Relaxed structures: I-42d SiO2(100) on C2/c Bi2Ti4O11(100)

3 cells of SiO2(100) on 2 of Bi2Ti4O11(100), with [001] along [010]; the film is strained by +4.2% and +1.9% in the plane and −1.1% along its normal. The learned potential PET-MAD placed the film on the substrate, for up to three pairs of terminations. DFT then relaxed up to 6 Å on each side of the interface, with the rest of the substrate held and the rest of the film rigid, and the same atoms of each slab alone.

The interface (24 Bi, 228 O, 48 Si and 48 Ti atoms), relaxed in r2SCAN+rVV10:
348
Lattice="7.6026 0 0 0 14.9409 0 0 0 57.6" pbc="T T F"
O 0.897 12.089 6.604
O 4.698 12.089 6.604
Bi 2.529 13.514 6.717
Bi 6.33 13.514 6.717
O 0.992 0.028 7.395
O 4.793 0.028 7.395
O 2.89 9.566 7.824
O 6.692 9.566 7.824
Bi 0.699 11.033 8.415
Bi 4.5 11.033 8.415
O 2.816 12.539 8.583
O 6.617 12.539 8.583
O 0.941 7.75 9.005
O 4.742 7.75 9.005
Ti 2.821 8.238 9.085
Ti 6.622 8.238 9.085
Ti 0.943 0.494 9.158
Ti 4.745 0.494 9.158
O 2.855 0.276 9.314
O 6.657 0.276 9.314
O 2.841 6.326 9.91
O 6.643 6.326 9.91
O 0.952 13.799 10.149
O 4.753 13.799 10.149
O 0.959 2.046 10.173
O 4.76 2.046 10.173
Ti 0.947 6.221 10.428
Ti 4.748 6.221 10.428
O 2.845 9.29 10.507
O 6.646 9.29 10.507
Ti 2.845 13.602 10.482
Ti 6.646 13.602 10.482
O 0.912 4.558 11.185
O 4.714 4.558 11.185
O 2.929 11.907 11.21
O 6.731 11.907 11.21
Ti 0.952 2.815 11.785
Ti 4.753 2.815 11.785
O 0.939 7.163 11.924
O 4.741 7.163 11.924
Ti 2.844 10.309 12.042
Ti 6.645 10.309 12.042
O 2.853 14.481 12.043
O 6.654 14.481 12.043
O 2.848 2.563 12.22
O 6.649 2.563 12.22
O 0.956 10.121 12.384
O 4.757 10.121 12.384
O 0.937 1.188 13.223
O 4.739 1.188 13.223
O 2.864 8.659 13.223
O 6.665 8.659 13.223
Ti 2.821 0.916 13.332
Ti 6.622 0.916 13.332
Ti 0.98 8.387 13.332
Ti 4.782 8.387 13.332
Bi 3.107 5.431 13.787
Bi 6.908 5.431 13.787
Bi 0.695 12.902 13.787
Bi 4.496 12.902 13.787
O 0.98 3.974 13.876
O 4.781 3.974 13.876
O 2.821 11.444 13.876
O 6.623 11.444 13.876
O 0.902 6.822 14.557
O 4.704 6.822 14.557
O 2.899 14.292 14.557
O 6.7 14.292 14.557
O 2.803 1.829 15.127
O 6.604 1.829 15.127
O 0.998 9.3 15.127
O 4.8 9.3 15.127
O 2.881 4.677 15.807
O 6.682 4.677 15.807
O 0.921 12.148 15.807
O 4.722 12.148 15.807
Bi 1.206 3.22 15.897
Bi 5.007 3.22 15.897
Bi 2.595 10.691 15.897
Bi 6.397 10.691 15.897
Ti 2.881 0.265 16.352
Ti 6.682 0.265 16.352
Ti 0.92 7.735 16.352
Ti 4.722 7.735 16.352
O 2.838 7.463 16.461
O 6.639 7.463 16.461
O 0.963 14.934 16.461
O 4.765 14.934 16.461
O 0.942 5.995 17.331
O 4.744 5.995 17.331
O 2.859 13.466 17.331
O 6.66 13.466 17.331
O 2.848 1.547 17.71
O 6.65 1.547 17.71
Ti 2.851 5.801 17.695
Ti 6.653 5.801 17.695
O 0.953 9.018 17.71
O 4.754 9.018 17.71
Ti 0.95 13.271 17.695
Ti 4.751 13.271 17.695
O 2.763 4.129 18.486
O 6.564 4.129 18.486
O 1.038 11.599 18.486
O 4.84 11.599 18.486
Ti 2.851 2.457 19.277
Ti 6.653 2.457 19.277
O 2.848 6.71 19.263
O 6.65 6.71 19.263
Ti 0.95 9.927 19.277
Ti 4.751 9.927 19.277
O 0.953 14.181 19.263
O 4.754 14.181 19.263
O 0.942 2.263 19.642
O 4.744 2.263 19.642
O 2.859 9.733 19.642
O 6.66 9.733 19.642
O 2.838 0.794 20.512
O 6.639 0.794 20.512
O 0.963 8.265 20.512
O 4.765 8.265 20.512
Ti 0.92 0.523 20.621
Ti 4.722 0.523 20.621
Ti 2.881 7.993 20.621
Ti 6.682 7.993 20.621
Bi 1.206 5.038 21.076
Bi 5.007 5.038 21.076
Bi 2.595 12.508 21.076
Bi 6.397 12.508 21.076
O 2.881 3.58 21.166
O 6.682 3.58 21.166
O 0.921 11.051 21.166
O 4.722 11.051 21.166
O 2.803 6.428 21.846
O 6.604 6.428 21.846
O 0.998 13.899 21.846
O 4.8 13.899 21.846
O 0.902 1.436 22.416
O 4.704 1.436 22.416
O 2.899 8.906 22.416
O 6.7 8.906 22.416
O 0.98 4.284 23.097
O 4.781 4.284 23.097
O 2.821 11.754 23.097
O 6.623 11.754 23.097
Bi 3.107 2.826 23.186
Bi 6.908 2.826 23.186
Bi 0.695 10.297 23.186
Bi 4.496 10.297 23.186
Ti 2.821 7.341 23.641
Ti 6.622 7.341 23.641
Ti 0.98 14.812 23.641
Ti 4.782 14.812 23.641
O 0.937 7.088 23.711
O 4.736 7.102 23.694
O 6.65 14.505 23.783
O 2.867 14.594 23.864
O 2.842 5.61 24.589
O 6.64 5.62 24.579
O 0.966 13.074 24.64
O 4.746 13.136 24.737
O 4.879 1.349 24.871
Ti 0.947 5.426 24.908
Ti 4.748 5.441 24.941
O 0.844 1.152 25.01
O 2.844 8.533 25.069
O 6.652 8.549 25.058
Ti 6.662 12.835 25.076
Ti 2.835 12.85 25.152
O 0.821 3.763 25.606
O 2.874 11.117 25.756
O 6.668 11.134 25.756
O 4.704 3.881 25.861
O 4.764 6.507 26.414
Ti 4.766 2.149 26.457
Ti 1.036 2.19 26.508
O 0.922 6.367 26.495
Ti 2.842 9.466 26.569
Ti 6.63 9.47 26.564
O 2.885 1.814 26.687
O 6.81 13.665 26.679
O 2.772 13.607 26.785
O 6.675 2.047 26.956
O 0.948 9.358 27.069
O 4.728 9.386 27.077
O 4.814 0.414 27.416
Ti 6.657 0.245 27.631
Ti 2.928 0.2 27.771
O 0.996 0.618 27.837
Ti 4.757 7.449 27.916
Ti 0.94 7.457 27.912
O 2.832 7.919 28.006
O 6.636 8.005 27.956
O 1.249 3.414 28.231
Bi 6.935 4.609 28.389
O 4.401 3.022 28.658
O 4.844 6.079 29.093
Bi 3.03 4.586 29.201
O 0.697 6.144 29.166
O 3.257 0.43 29.523
O 6.502 0.53 29.462
Bi 0.718 1.773 30.007
O 6.788 3.292 30.026
Bi 4.88 1.753 30.342
O 2.893 3.448 31.179
O 7.3 1.422 31.881
O 1.642 7.888 32.393
O 2.047 12.334 32.429
Si 2.537 3.776 32.74
O 1.789 0.057 32.823
O 1.869 5.248 32.775
Si 0.701 1.247 33.093
O 1.558 2.623 33.345
Si 1.216 6.583 33.357
Si 2.386 13.637 33.423
O 3.844 3.865 33.689
O 7.299 6.207 33.745
Si 2.408 8.605 33.681
Si 1.294 11.548 33.687
O 4.019 8.698 33.754
O 7.307 11.258 33.751
O 3.904 13.985 33.866
O 1.947 10.113 33.996
O 7.434 0.745 34.342
O 1.915 7.354 34.657
O 1.634 12.845 34.675
O 5.878 2.854 34.89
Si 4.665 3.901 35.08
O 5.977 12.99 35.096
Si 6.544 6.433 35.174
O 6.053 7.96 35.172
Si 4.782 8.916 35.181
Si 6.529 11.493 35.17
O 5.323 5.373 35.321
O 5.313 10.438 35.343
Si 4.712 13.937 35.281
Si 6.476 1.459 35.409
O 5.244 0.456 35.747
O 3.736 3.425 36.327
O 7.574 6.389 36.396
O 3.79 8.46 36.375
O 7.582 11.441 36.388
O 3.771 13.296 36.417
O 7.496 1.811 36.595
O 1.876 14.936 37.199
O 1.913 4.987 37.265
O 1.889 9.954 37.257
Si 0.951 1.236 37.652
Si 2.824 3.726 37.652
Si 0.951 6.216 37.652
Si 2.824 8.706 37.652
Si 0.951 11.197 37.652
Si 2.824 13.686 37.652
O 1.885 2.483 38.103
O 1.885 7.463 38.103
O 1.885 12.444 38.103
O 7.584 0.764 38.855
O 3.792 4.196 38.857
O 7.584 5.745 38.855
O 3.792 9.176 38.857
O 7.584 10.725 38.855
O 3.792 14.157 38.857
O 5.691 2.483 39.621
O 5.691 7.463 39.621
O 5.691 12.444 39.621
Si 6.625 1.236 40.068
Si 4.753 3.726 40.069
Si 6.625 6.216 40.068
Si 4.753 8.707 40.069
Si 6.625 11.196 40.068
Si 4.753 13.687 40.069
O 5.686 4.973 40.52
O 5.686 9.953 40.52
O 5.686 14.934 40.52
O 7.594 1.706 41.273
O 3.782 3.255 41.272
O 7.594 6.686 41.273
O 3.782 8.235 41.272
O 7.594 11.667 41.273
O 3.782 13.215 41.272
O 1.89 4.973 42.038
O 1.89 9.953 42.038
O 1.89 14.934 42.038
Si 0.951 1.236 42.486
Si 2.824 3.726 42.485
Si 0.951 6.216 42.486
Si 2.824 8.706 42.485
Si 0.951 11.197 42.486
Si 2.824 13.686 42.485
O 1.885 2.483 42.937
O 1.885 7.463 42.937
O 1.885 12.444 42.937
O 7.584 0.764 43.689
O 3.792 4.196 43.69
O 7.584 5.745 43.689
O 3.792 9.176 43.69
O 7.584 10.725 43.689
O 3.792 14.157 43.69
O 5.691 2.483 44.455
O 5.691 7.463 44.455
O 5.691 12.444 44.455
Si 6.625 1.236 44.902
Si 4.753 3.726 44.902
Si 6.625 6.216 44.902
Si 4.753 8.707 44.902
Si 6.625 11.196 44.902
Si 4.753 13.687 44.902
O 5.686 4.973 45.353
O 5.686 9.953 45.353
O 5.686 14.934 45.353
O 3.802 3.266 46.123
O 3.802 8.246 46.123
O 3.802 13.227 46.123
O 7.552 1.672 46.157
O 7.552 6.652 46.157
O 7.552 11.633 46.157
O 1.932 0.03 46.856
O 1.932 5.011 46.856
O 1.932 9.991 46.856
Si 1.008 1.266 47.304
Si 2.853 3.761 47.334
Si 1.008 6.246 47.304
Si 2.853 8.741 47.334
Si 1.008 11.226 47.304
Si 2.853 13.721 47.334
O 1.874 2.538 47.741
O 1.874 7.518 47.741
O 1.874 12.498 47.741
O 0.109 0.778 48.605
O 3.782 4.216 48.557
O 0.109 5.758 48.605
O 3.782 9.196 48.557
O 0.109 10.738 48.605
O 3.782 14.177 48.557
O 5.71 2.487 49.03
O 5.71 7.467 49.03
O 5.71 12.447 49.03
Si 6.298 1.059 49.256
Si 6.298 6.039 49.256
Si 6.298 11.019 49.256
Si 4.611 3.575 49.834
Si 4.611 8.555 49.834
Si 4.611 13.535 49.834
O 5.692 4.869 50.085
O 5.692 9.849 50.085
O 5.692 14.829 50.085
O 3.921 2.917 51.011
O 3.921 7.898 51.011
O 3.921 12.878 51.011

The strained slab of I-42d SiO2(100) alone (96 O and 48 Si atoms), relaxed in r2SCAN+rVV10:
144
Lattice="7.6026 0 0 0 14.9409 0 0 0 32" pbc="T T F"
O 1.88 2.416 6.708
O 1.927 7.335 6.74
O 1.924 12.316 6.694
O 1.763 14.808 7.679
O 1.788 9.829 7.788
Si 1.269 1.373 7.853
Si 2.47 3.402 7.907
O 1.777 4.844 7.877
Si 1.277 6.357 7.919
Si 2.474 8.389 7.903
Si 1.278 11.338 7.874
Si 2.463 13.379 7.853
O 7.28 1.271 8.096
O 4.042 3.703 8.092
O 7.279 6.261 8.097
O 4.043 8.685 8.106
O 7.284 11.227 8.089
O 4.023 13.697 8.095
O 1.942 2.316 9.047
O 1.895 12.36 9.035
O 1.901 7.371 9.082
Si 6.541 1.56 9.518
O 6.13 3.112 9.521
Si 4.799 3.996 9.509
Si 6.536 6.538 9.519
O 6.133 8.092 9.534
Si 4.804 8.978 9.519
Si 6.543 11.521 9.51
O 6.12 13.07 9.501
Si 4.793 13.96 9.509
O 5.256 0.571 9.66
O 5.248 5.552 9.65
O 5.258 10.532 9.656
O 7.578 1.427 10.727
O 3.833 3.475 10.692
O 7.573 6.389 10.726
O 3.842 8.455 10.701
O 7.579 11.391 10.723
O 3.838 13.431 10.696
O 1.925 4.957 11.557
O 1.923 9.936 11.554
O 1.923 14.916 11.555
Si 0.982 1.216 11.957
Si 2.854 3.706 11.956
Si 0.982 6.197 11.957
Si 2.854 8.686 11.956
Si 0.982 11.177 11.957
Si 2.854 13.666 11.956
O 1.915 2.463 12.408
O 1.915 7.443 12.408
O 1.915 12.424 12.408
O 0.011 0.745 13.16
O 3.822 4.176 13.161
O 0.011 5.725 13.16
O 3.822 9.156 13.161
O 0.011 10.705 13.16
O 3.822 14.137 13.161
O 5.722 2.463 13.925
O 5.722 7.443 13.925
O 5.722 12.424 13.925
Si 6.656 1.216 14.373
Si 4.783 3.706 14.373
Si 6.656 6.196 14.373
Si 4.783 8.687 14.373
Si 6.656 11.176 14.373
Si 4.783 13.667 14.373
O 5.717 4.953 14.824
O 5.717 9.934 14.824
O 5.717 14.914 14.824
O 0.021 1.686 15.578
O 3.813 3.235 15.576
O 0.021 6.666 15.578
O 3.813 8.215 15.576
O 0.021 11.647 15.578
O 3.813 13.195 15.576
O 1.92 4.953 16.342
O 1.92 9.933 16.342
O 1.92 14.914 16.342
Si 0.982 1.216 16.79
Si 2.854 3.706 16.79
Si 0.982 6.197 16.79
Si 2.854 8.686 16.79
Si 0.982 11.177 16.79
Si 2.854 13.666 16.79
O 1.915 2.463 17.241
O 1.915 7.443 17.241
O 1.915 12.424 17.241
O 0.011 0.745 17.993
O 3.822 4.176 17.995
O 0.011 5.725 17.993
O 3.822 9.156 17.995
O 0.011 10.705 17.993
O 3.822 14.137 17.995
O 5.722 2.463 18.759
O 5.722 7.443 18.759
O 5.722 12.424 18.759
Si 6.656 1.216 19.206
Si 4.783 3.706 19.207
Si 6.656 6.196 19.206
Si 4.783 8.687 19.207
Si 6.656 11.176 19.206
Si 4.783 13.667 19.207
O 5.717 4.953 19.658
O 5.717 9.934 19.658
O 5.717 14.914 19.658
O 3.832 3.246 20.427
O 3.832 8.226 20.427
O 3.832 13.207 20.427
O 7.582 1.652 20.462
O 7.582 6.632 20.462
O 7.582 11.613 20.462
O 1.963 0.01 21.16
O 1.963 4.991 21.16
O 1.963 9.971 21.16
Si 1.038 1.246 21.608
Si 2.883 3.741 21.639
Si 1.038 6.226 21.608
Si 2.883 8.721 21.639
Si 1.038 11.206 21.608
Si 2.883 13.701 21.639
O 1.904 2.518 22.046
O 1.904 7.498 22.046
O 1.904 12.478 22.046
O 0.14 0.758 22.909
O 3.812 4.196 22.862
O 0.14 5.738 22.909
O 3.812 9.176 22.862
O 0.14 10.719 22.909
O 3.812 14.157 22.862
O 5.74 2.467 23.335
O 5.74 7.447 23.335
O 5.74 12.427 23.335
Si 6.329 1.039 23.56
Si 6.329 6.019 23.56
Si 6.329 10.999 23.56
Si 4.642 3.555 24.138
Si 4.642 8.535 24.138
Si 4.642 13.515 24.138
O 5.722 4.849 24.389
O 5.722 9.829 24.389
O 5.722 14.81 24.389
O 3.951 2.897 25.315
O 3.951 7.878 25.315
O 3.951 12.858 25.315
